Relaxed structures: Fm-3m NaBr(100) on Pmna PdP2O6(010)

3 cells of NaBr(100) on 1 of PdP2O6(010), with [011] along [001]; the film is strained by +0.4% and −0.4% in the plane and +0.2% along its normal. The learned potential PET-MAD placed the film on the substrate, for up to three pairs of terminations. DFT then relaxed up to 6 Å on each side of the interface, with the rest of the substrate held and the rest of the film rigid, and the same atoms of each slab alone.

The interface (21 Br, 21 Na, 60 O, 20 P and 10 Pd atoms), relaxed in r2SCAN+rVV10:
132
Lattice="4.148 0 0 0 12.543 0 0 0 57.6" pbc="T T F"
O 3.577 1.114 6.567
O 2.644 5.205 6.64
O 1.051 3.144 6.702
P 0.037 2.129 7.417
P 2.053 4.141 7.448
O 3.125 3.135 8.083
O 0.863 1.599 8.624
O 1.225 4.637 8.669
Pd 0.08 0.106 9.576
Pd 2.007 6.159 9.57
O 2.776 7.687 10.707
O 3.44 11.132 10.714
O 3.34 1.437 10.811
O 2.895 4.84 10.828
O 1.038 3.137 11.142
O 1.035 9.409 11.11
P 4.144 2.166 11.847
P 2.069 8.413 11.805
P 0.002 10.401 11.808
P 2.08 4.105 11.85
O 3.108 9.408 12.5
O 3.111 3.134 12.582
O 0.767 1.421 12.885
O 1.307 4.851 12.885
O 1.307 7.692 12.885
O 0.767 11.122 12.885
Pd 0 0 14.062
Pd 2.074 6.271 14.062
O 3.381 1.421 15.239
O 2.841 4.851 15.239
O 2.841 7.692 15.239
O 3.381 11.122 15.239
O 1.037 3.136 15.587
O 1.037 9.407 15.587
P 0 2.156 16.29
P 2.074 4.116 16.29
P 2.074 8.427 16.29
P 0 10.387 16.29
O 3.111 3.136 16.994
O 3.111 9.407 16.994
O 0.767 1.421 17.341
O 1.307 4.851 17.341
O 1.307 7.692 17.341
O 0.767 11.122 17.341
Pd 0 0 18.518
Pd 2.074 6.271 18.518
O 3.381 1.421 19.695
O 2.841 4.851 19.695
O 2.841 7.692 19.695
O 3.381 11.122 19.695
O 1.037 3.136 20.043
O 1.037 9.407 20.043
P 0 2.156 20.746
P 2.074 4.116 20.746
P 2.074 8.427 20.746
P 0 10.387 20.746
O 3.111 3.136 21.45
O 3.111 9.407 21.45
O 0.767 1.421 21.797
O 1.307 4.851 21.797
O 1.307 7.692 21.797
O 0.767 11.122 21.797
Pd 0 0 22.974
Pd 2.074 6.271 22.974
O 2.842 7.698 24.137
O 3.355 11.122 24.129
O 3.408 1.403 24.2
O 2.823 4.878 24.204
O 1.041 3.142 24.539
O 1.024 9.412 24.462
P 2.061 8.434 25.182
P 4.132 10.388 25.179
P 0.013 2.156 25.252
P 2.071 4.126 25.257
O 3.116 3.139 25.947
O 3.096 9.412 25.894
O 1.26 7.695 26.212
O 0.777 11.133 26.213
O 0.749 1.454 26.351
O 1.335 4.824 26.357
Pd 2.04 6.349 27.492
Pd 4.106 12.492 27.455
O 3.288 11.088 28.519
O 2.779 7.771 28.592
O 0.959 9.441 28.942
P 1.977 8.459 29.704
P 4.084 10.446 29.664
O 3.032 9.466 30.34
O 0.595 11.307 30.649
O 1.311 7.654 30.729
Na 0.925 11.682 32.917
Na 0.954 7.477 33.002
Br 3.001 1.265 33.101
Br 3.037 5.36 33.148
Na 0.946 3.32 33.3
Br 3.01 9.597 33.431
Na 3.011 1.214 36.069
Na 3.015 5.424 36.094
Br 0.94 3.316 36.195
Br 0.941 7.486 36.169
Na 3.012 9.596 36.229
Br 0.937 11.703 36.16
Br 3.012 1.229 39.114
Na 0.938 3.32 39.114
Br 3.012 5.41 39.114
Na 0.938 7.501 39.114
Br 3.012 9.591 39.114
Na 0.938 11.682 39.114
Na 3.012 1.229 42.066
Br 0.938 3.32 42.066
Na 3.012 5.41 42.066
Br 0.938 7.501 42.066
Na 3.012 9.591 42.066
Br 0.938 11.682 42.066
Br 3.012 1.229 45.018
Na 0.938 3.32 45.018
Br 3.012 5.41 45.018
Na 0.938 7.501 45.018
Br 3.012 9.591 45.018
Na 0.938 11.682 45.018
Na 3.02 1.232 47.99
Br 0.938 3.317 47.953
Na 3.02 5.413 47.99
Br 0.938 7.498 47.953
Na 3.02 9.594 47.99
Br 0.938 11.679 47.953
Na 0.941 3.317 50.853
Na 0.941 7.498 50.853
Na 0.941 11.679 50.853
Br 3.013 1.224 50.983
Br 3.013 5.405 50.983
Br 3.013 9.586 50.983

The strained slab of Fm-3m NaBr(100) alone (21 Br and 21 Na atoms), relaxed in r2SCAN+rVV10:
42
Lattice="4.148 0 0 0 12.543 0 0 0 32" pbc="T T F"
Br 3.006 1.242 7.087
Br 3.007 5.425 7.087
Br 3.007 9.604 7.093
Na 0.934 3.336 7.221
Na 0.935 7.512 7.222
Na 0.934 11.7 7.222
Na 3.003 1.245 10.072
Br 0.929 3.336 10.111
Na 3.003 5.426 10.072
Br 0.929 7.515 10.114
Na 3.003 9.607 10.062
Br 0.929 11.699 10.112
Br 3.002 1.248 13.045
Na 0.928 3.339 13.045
Br 3.002 5.429 13.045
Na 0.928 7.52 13.045
Br 3.002 9.611 13.045
Na 0.928 11.701 13.045
Na 3.002 1.248 15.997
Br 0.928 3.339 15.997
Na 3.002 5.429 15.997
Br 0.928 7.52 15.997
Na 3.002 9.611 15.997
Br 0.928 11.701 15.997
Br 3.002 1.248 18.949
Na 0.928 3.339 18.949
Br 3.002 5.429 18.949
Na 0.928 7.52 18.949
Br 3.002 9.611 18.949
Na 0.928 11.701 18.949
Na 3.011 1.251 21.921
Br 0.928 3.336 21.884
Na 3.011 5.432 21.921
Br 0.928 7.517 21.884
Na 3.011 9.613 21.921
Br 0.928 11.698 21.884
Na 0.931 3.336 24.784
Na 0.931 7.517 24.784
Na 0.931 11.698 24.784
Br 3.004 1.243 24.913
Br 3.004 5.424 24.913
Br 3.004 9.605 24.913
